Relaxed structures: Fm-3m VN(100) on I4/mmm NbGa3(001)

8 cells of VN(100) on 5 of NbGa3(001), with [010] along [120]; the film is strained by +3.1% and +3.1% in the plane and −1.4% along its normal. The learned potential PET-MAD placed the film on the substrate, for up to three pairs of terminations. DFT then relaxed up to 6 Å on each side of the interface, with the rest of the substrate held and the rest of the film rigid, and the same atoms of each slab alone.

The interface (45 Ga, 48 N, 15 Nb and 48 V atoms), relaxed in r2SCAN+rVV10:
156
Lattice="3.7789 7.5579 0 -7.5579 3.7789 0 0 0 38.4" pbc="T T F"
Ga -3.778 1.897 7.521
Ga 0.001 1.897 7.521
Ga -5.673 3.784 7.508
Ga -1.894 3.784 7.508
Ga 1.885 3.784 7.508
Ga -3.778 5.676 7.521
Ga 0.001 5.676 7.521
Ga -1.894 7.563 7.508
Ga 1.885 7.563 7.508
Ga -3.778 9.454 7.521
Ga -1.884 1.889 9.681
Ga -5.662 5.668 9.681
Ga -1.884 5.668 9.681
Ga 1.895 5.668 9.681
Ga -1.884 9.447 9.681
Nb -7.555 3.777 9.842
Nb -3.776 3.777 9.842
Nb 0.003 3.777 9.842
Nb -3.776 7.556 9.842
Nb 0.003 7.556 9.842
Ga -3.776 1.89 11.942
Ga 0.003 1.89 11.942
Ga -5.667 3.781 11.942
Ga -1.888 3.781 11.942
Ga 1.891 3.781 11.942
Ga -3.776 5.668 11.942
Ga 0.003 5.668 11.942
Ga -1.888 7.56 11.942
Ga 1.891 7.56 11.942
Ga -3.776 9.447 11.942
Ga -3.779 3.78 14.09
Ga 0.001 3.776 14.093
Ga -3.778 7.564 14.104
Ga 0.002 7.557 14.108
Ga -3.779 11.331 14.105
Nb -1.901 1.887 14.16
Nb -5.667 5.669 14.168
Nb -1.876 5.669 14.162
Nb 1.883 5.667 14.174
Nb -1.882 9.447 14.172
Ga 0.016 1.908 16.291
Ga -5.69 3.755 16.334
Ga -1.885 3.782 16.275
Ga -3.795 5.645 16.289
Ga 0.038 5.675 16.342
Ga 1.899 7.545 16.323
Ga -5.651 7.582 16.337
Ga -1.901 7.572 16.319
Ga -0.033 9.443 16.34
Ga -3.782 9.448 16.371
Ga -1.9 1.919 18.323
Ga -1.858 5.658 18.328
Nb 0.017 0.132 18.457
Nb -3.797 3.75 18.523
Nb 0.026 3.816 18.534
Nb -3.796 7.424 18.451
Ga -5.671 5.671 18.561
Ga 2.009 5.669 18.811
Nb 0.025 7.567 18.757
Ga -2 9.444 18.777
N 0.346 1.068 20.685
N -3.442 3.515 20.687
N -0.336 4.045 20.726
N -4.15 6.453 20.697
V -1.104 2.247 20.848
V -2.667 5.325 20.814
N -1.287 7.016 20.81
N 1.253 8.127 20.788
V 1.693 3.544 20.896
V -5.461 4.015 20.875
N -2.298 9.828 20.942
N 2.248 5.297 20.975
V 0.235 5.862 20.999
V 2.825 7.112 21.027
V -2.85 8.007 20.986
V -0.291 9.271 20.986
V 0.408 1.288 22.828
N -1.437 2.398 22.801
N 1.409 3.266 22.816
V -3.409 3.357 22.837
N -5.225 4.33 22.803
N -2.413 5.152 22.798
V -4.223 6.272 22.843
V -0.588 4.247 22.883
N 0.438 6.12 22.901
V -1.452 6.923 22.928
N 3.26 7.036 22.906
N -3.294 8.098 22.883
V 1.413 8.209 22.902
N -0.49 8.937 22.906
V 2.413 5.089 23.013
V -2.243 9.962 22.977
N 0.576 1.459 24.828
N -3.203 3.326 24.825
V 1.606 3.339 24.85
N -0.439 4.133 24.84
N -4.222 6.023 24.834
V -1.345 2.141 24.865
V -5.106 4.053 24.852
V -2.156 5.239 24.866
N 2.269 5.301 24.915
V 0.2 6.071 24.863
N -1.504 7.187 24.871
V 3.198 7.356 24.879
V -3.584 7.945 24.885
N 1.271 8.008 24.861
V -0.602 9.232 24.886
N -2.519 9.918 24.904
V 0.435 1.418 26.838
N -1.455 2.363 26.838
V -3.344 3.307 26.838
N 1.379 3.307 26.838
N -5.234 4.252 26.838
V -0.51 4.252 26.838
N -2.399 5.197 26.838
V 2.324 5.197 26.838
V -4.289 6.142 26.838
N 0.435 6.142 26.838
V -1.455 7.086 26.838
N 3.269 7.086 26.838
N -3.344 8.031 26.838
V 1.379 8.031 26.838
N -0.51 8.976 26.838
V -2.399 9.921 26.838
N 0.444 1.422 28.852
V -1.444 2.366 28.926
N -3.335 3.312 28.852
V 1.391 3.311 28.926
V -5.223 4.255 28.926
N -0.501 4.256 28.852
V -2.389 5.2 28.926
N 2.333 5.201 28.852
N -4.28 6.146 28.852
V 0.446 6.145 28.926
N -1.446 7.09 28.852
V 3.28 7.09 28.926
V -3.333 8.034 28.926
N 1.389 8.035 28.852
V -0.499 8.979 28.926
N -2.39 9.925 28.852
V 0.439 1.42 30.72
V -3.34 3.309 30.72
V -0.506 4.254 30.72
V 2.328 5.199 30.72
V -4.285 6.144 30.72
V -1.451 7.088 30.72
V 1.384 8.033 30.72
V -2.395 9.923 30.72
N -1.447 2.366 30.938
N 1.387 3.31 30.938
N -5.226 4.255 30.938
N -2.392 5.2 30.938
N 0.442 6.145 30.938
N 3.277 7.089 30.938
N -3.337 8.034 30.938
N -0.502 8.979 30.938

The strained slab of Fm-3m VN(100) alone (48 N and 48 V atoms), relaxed in r2SCAN+rVV10:
96
Lattice="3.7789 7.5579 0 -7.5579 3.7789 0 0 0 24" pbc="T T F"
N 0.5 1.508 6.827
N -1.425 7.194 6.828
N -4.243 6.106 6.866
N -2.469 9.934 6.857
N -3.465 3.253 7.009
N -0.593 4.371 6.991
N 2.337 5.073 7.008
N 1.518 8.047 6.992
V 1.619 3.27 7.147
V -5.332 4.203 7.144
V -3.322 7.938 7.143
V -0.69 9.147 7.147
V -1.334 2.222 7.16
V -2.365 5.411 7.154
V 0.241 6.148 7.16
V 3.406 7.251 7.153
V 0.281 1.393 8.907
V -1.392 6.95 8.909
V -2.235 9.993 8.943
N -1.507 2.464 9.009
N 1.272 3.29 9
N -5.275 4.376 8.998
N -2.508 5.186 9.01
N 0.538 6.165 9.008
V -4.338 6.322 8.951
N 3.315 6.998 9.008
N -3.228 8.076 8.996
N -0.468 8.884 9
V -3.539 3.251 9.098
V -0.58 4.443 9.098
V 2.388 5.01 9.096
V 1.565 8.097 9.099
N 0.494 1.434 10.978
V -1.406 2.153 10.999
N -3.235 3.342 11.04
V 1.555 3.384 11.01
V -5.157 4.082 10.998
N -0.477 4.129 11.042
V -2.201 5.242 11.009
N 2.278 5.309 11.039
N -4.266 6.088 10.987
V 0.233 6.058 10.997
N -1.485 7.146 10.979
V 3.177 7.278 11.007
V -3.533 7.995 10.994
N 1.251 7.989 11.042
V -0.564 9.169 11.008
N -2.465 9.912 10.985
V 0.427 1.419 12.986
N -1.463 2.364 12.986
V -3.352 3.309 12.986
N 1.371 3.309 12.986
N -5.242 4.253 12.986
V -0.518 4.253 12.986
N -2.408 5.198 12.986
V 2.316 5.198 12.986
V -4.297 6.143 12.986
N 0.427 6.143 12.986
V -1.463 7.088 12.986
N 3.261 7.088 12.986
N -3.352 8.032 12.986
V 1.371 8.032 12.986
N -0.518 8.977 12.986
V -2.408 9.922 12.986
N 0.436 1.423 15
N -3.343 3.313 15
N -0.509 4.258 15
N 2.325 5.202 15
N -4.288 6.147 15
N -1.454 7.092 15
N 1.381 8.037 15
N -2.399 9.926 15
V -1.452 2.367 15.074
V 1.382 3.312 15.074
V -5.231 4.257 15.074
V -2.397 5.202 15.074
V 0.437 6.146 15.074
V 3.272 7.091 15.074
V -3.341 8.036 15.074
V -0.507 8.98 15.074
V 0.431 1.421 16.867
V -3.348 3.311 16.867
V -0.514 4.255 16.867
V 2.32 5.2 16.867
V -4.293 6.145 16.867
V -1.459 7.09 16.867
V 1.375 8.034 16.867
V -2.404 9.924 16.867
N -1.455 2.367 17.085
N 1.379 3.312 17.085
N -5.234 4.256 17.085
N -2.4 5.201 17.085
N 0.434 6.146 17.085
N 3.269 7.091 17.085
N -3.345 8.035 17.085
N -0.511 8.98 17.085

The interface (45 Ga, 48 N, 15 Nb and 48 V atoms), relaxed in r2SCAN+rVV10:
156
Lattice="3.7789 7.5579 0 -7.5579 3.7789 0 0 0 38.4" pbc="T T F"
Ga -3.77 3.772 7.331
Ga 0.009 3.772 7.331
Ga -3.77 7.551 7.331
Ga 0.009 7.551 7.331
Ga -3.77 11.33 7.331
Nb -1.885 1.888 7.806
Nb -5.664 5.667 7.806
Nb -1.885 5.667 7.806
Nb 1.894 5.667 7.806
Nb -1.885 9.446 7.806
Ga -3.775 1.89 9.84
Ga 0.004 1.89 9.84
Ga -5.664 3.778 9.84
Ga -1.885 3.778 9.84
Ga -3.775 5.669 9.84
Ga 0.004 5.669 9.84
Ga -5.664 7.557 9.84
Ga -1.885 7.557 9.84
Ga 1.894 7.557 9.84
Ga -3.775 9.448 9.84
Ga -1.886 1.888 11.955
Ga -5.665 5.667 11.955
Ga -1.886 5.667 11.955
Ga 1.893 5.667 11.955
Ga -1.886 9.446 11.955
Nb -7.556 3.778 12.094
Nb -3.777 3.778 12.094
Nb 0.002 3.778 12.094
Nb -3.777 7.557 12.094
Nb 0.002 7.557 12.094
Ga -3.777 1.89 14.225
Ga 0.009 1.88 14.239
Ga -5.666 3.771 14.239
Ga -1.89 3.773 14.233
Ga -3.78 5.663 14.234
Ga 0.004 5.673 14.231
Ga -5.663 7.559 14.221
Ga -1.891 7.56 14.228
Ga 1.893 7.563 14.242
Ga -3.78 9.453 14.241
Ga -3.792 3.769 16.446
Ga 0 3.767 16.388
Nb -1.884 5.665 16.383
Ga -3.779 7.567 16.416
Ga 0.006 7.567 16.43
Nb -1.896 9.423 16.445
Ga -0.001 0.002 16.495
Nb -1.899 1.907 16.466
Nb -5.646 5.673 16.477
Nb 1.87 5.675 16.461
Ga -1.881 3.817 18.532
Ga -3.716 5.688 18.526
Ga -0.036 5.672 18.523
Ga 0.012 1.869 18.578
Ga -5.642 3.732 18.565
Ga -1.876 7.531 18.567
Ga 1.896 7.569 18.605
Ga -3.781 9.441 18.557
Ga 1.874 3.777 18.798
Ga -3.739 1.897 18.992
N -5.488 7.484 20.854
N -3.562 1.884 20.996
N -0.801 2.786 21.135
V -5.715 2.955 21.141
N -7.439 3.728 21.084
V -2.761 3.936 21.138
V -0.055 4.626 21.131
N -4.576 4.694 21.1
N -1.798 5.629 21.051
N 1.104 6.458 21.056
V -3.567 6.706 21.123
V -0.722 7.249 21.11
N -2.652 8.523 21.096
V -4.653 9.304 21.144
V -1.466 0.982 21.152
V -6.437 5.507 21.15
V -5.232 7.571 22.945
V -1.51 5.628 23.043
V 0.944 6.492 23.039
V -2.876 8.393 23.032
V -3.631 1.946 23.134
N -5.504 2.761 23.084
N -2.623 3.744 23.079
V -7.348 3.843 23.106
V -4.559 4.566 23.099
N 0.276 4.586 23.073
N -6.369 5.686 23.083
N -3.528 6.474 23.079
N -0.817 7.573 23.062
N 2.037 8.415 23.083
N -4.568 9.508 23.088
V -0.694 2.742 23.161
N -5.397 7.554 25.035
N -0.891 2.729 25.114
V -5.256 2.864 25.08
V -2.879 3.634 25.068
N -7.276 3.791 25.103
V 0.229 4.439 25.093
N -4.565 4.779 25.103
N -1.689 5.521 25.073
V -6.509 5.87 25.103
N 1.008 6.495 25.073
V -3.405 6.669 25.082
V -0.985 7.421 25.083
V 2.115 8.18 25.109
N -2.678 8.572 25.071
N 0.215 9.269 25.087
V -4.603 9.627 25.109
N -1.709 0.899 27.063
V -3.598 1.844 27.063
N -5.488 2.789 27.063
V -0.764 2.789 27.063
V -7.377 3.733 27.063
N -2.654 3.733 27.063
V -4.543 4.678 27.063
N 0.181 4.678 27.063
N -6.432 5.623 27.063
V -1.709 5.623 27.063
N -3.598 6.568 27.063
V 1.125 6.568 27.063
V -5.488 7.512 27.063
N -0.764 7.512 27.063
V -2.654 8.457 27.063
N -4.543 9.402 27.063
N -3.589 1.848 29.077
N -0.755 2.793 29.077
N -7.368 3.737 29.077
N -4.534 4.682 29.077
N -1.7 5.627 29.077
N 1.135 6.572 29.077
N -5.479 7.516 29.077
N -2.644 8.461 29.077
V -1.698 0.903 29.151
V -5.477 2.792 29.151
V -2.643 3.737 29.151
V 0.192 4.681 29.151
V -6.421 5.626 29.151
V -3.587 6.571 29.151
V -0.753 7.516 29.151
V -4.532 9.405 29.151
V -3.594 1.846 30.944
V -0.76 2.791 30.944
V -7.373 3.736 30.944
V -4.539 4.68 30.944
V -1.705 5.625 30.944
V 1.13 6.57 30.944
V -5.484 7.514 30.944
V -2.649 8.459 30.944
N -1.701 0.902 31.162
N -5.48 2.792 31.162
N -2.646 3.736 31.162
N 0.188 4.681 31.162
N -6.425 5.626 31.162
N -3.591 6.571 31.162
N -0.756 7.515 31.162
N -4.535 9.405 31.162
